Relaxed surfaces of Ag2MgSiSe4 (I-42m)

Miller indices refer to the conventional cell with roughly a = 5.8 Å, c = 12.2 Å. A slab's termination, or an adsorbate's site, needn't be the most stable one. Unless it was free, the lattice is the bulk crystal's, which may come from another functional.

A (102) slab (10 Ag, 5 Mg, 20 Se and 5 Si atoms), relaxed in r2SCAN+rVV10:
40
Lattice="5.7428 0 0 0 16.6356 0 0 0 23.1078" pbc="T T F"
Se 4.278 8.462 6.712
Se 4.035 16.622 6.978
Se 4.555 4.344 7.533
Se 4.339 12.986 7.496
Mg 3.226 6.554 7.868
Ag 3.396 10.511 7.875
Ag 3.202 2.195 8.047
Si 3.332 14.86 8.095
Ag 5.243 8.595 9.075
Ag 5.197 0.252 9.295
Se 1.131 6.362 9.423
Se 1.502 14.958 9.367
Si 5.718 4.386 9.464
Se 1.133 2.394 9.555
Mg 0.129 12.662 9.583
Se 1.527 10.532 9.69
Se 4.331 4.49 11.326
Ag 2.772 6.68 11.403
Se 4.212 8.84 11.519
Mg 2.804 2.37 11.554
Si 2.835 10.688 11.554
Se 4.212 12.537 11.589
Ag 2.772 14.696 11.705
Se 4.331 0.251 11.782
Se 1.527 10.844 13.418
Mg 0.129 8.715 13.524
Si 5.718 0.355 13.644
Se 1.133 2.347 13.553
Se 1.502 6.418 13.741
Se 1.131 15.014 13.685
Ag 5.197 4.489 13.813
Ag 5.243 12.781 14.032
Si 3.332 6.516 15.013
Ag 3.202 2.546 15.061
Ag 3.396 10.866 15.233
Mg 3.226 14.822 15.24
Se 4.555 0.396 15.574
Se 4.339 8.39 15.612
Se 4.035 4.755 16.13
Se 4.278 12.914 16.396

A (102) slab (16 Ag, 8 Mg, 32 Se and 8 Si atoms), relaxed in r2SCAN+rVV10 with the first 18 atoms held:
64
Lattice="5.7428 0 0 0 16.6356 0 0 0 29.3394" pbc="T T F"
Se 4.441 0.307 11.753
Se 1.569 10.769 13.432
Si 0 0.388 13.631
Se 1.302 2.267 13.625
Ag 0 4.547 13.631
Mg 0 8.706 13.631
Ag 0 12.865 13.631
Se 1.302 15.144 13.637
Se 1.569 6.642 13.831
Se 4.441 0.469 15.509
Ag 2.871 2.564 15.708
Se 4.174 4.844 15.715
Si 2.871 6.723 15.708
Se 4.174 8.603 15.702
Ag 2.871 10.882 15.708
Mg 2.871 15.041 15.708
Se 4.441 12.977 15.908
Se 1.569 6.805 17.586
Se 4.356 8.411 6.705
Se 4.03 16.563 7.033
Se 4.68 4.348 7.513
Se 4.239 12.891 7.466
Mg 3.29 6.515 7.874
Ag 3.325 10.339 7.909
Si 3.258 14.774 8.045
Ag 3.324 2.211 8.059
Ag 5.317 8.531 9.076
Ag 5.365 0.371 9.243
Se 1.417 14.9 9.294
Si 0.055 4.415 9.473
Se 1.244 6.372 9.492
Se 1.263 2.452 9.585
Mg 0.044 12.617 9.556
Se 1.502 10.529 9.72
Se 4.44 4.496 11.336
Ag 2.879 6.633 11.53
Se 4.248 8.868 11.517
Si 2.854 10.683 11.55
Ag 2.821 14.858 11.527
Mg 2.91 2.406 11.595
Se 4.135 12.596 11.561
Mg 0.038 4.705 17.744
Ag 0.007 0.478 17.81
Ag 5.693 8.889 17.813
Se 1.264 11.151 17.778
Si 5.726 13.063 17.789
Se 1.376 14.878 17.823
Se 1.569 2.615 18.003
Se 4.373 13.218 19.62
Se 4.116 0.739 19.847
Se 4.134 4.659 19.754
Mg 2.915 11.13 19.783
Si 2.927 2.696 19.866
Se 4.288 8.847 20.045
Ag 2.494 6.74 20.096
Ag 2.446 15.216 20.263
Ag 0.452 4.9 21.281
Si 0.386 8.973 21.294
Ag 0.453 13.408 21.431
Mg 0.419 0.596 21.466
Se 1.809 2.763 21.826
Se 1.367 10.856 21.873
Se 1.159 7.183 22.306
Se 1.484 15.335 22.634
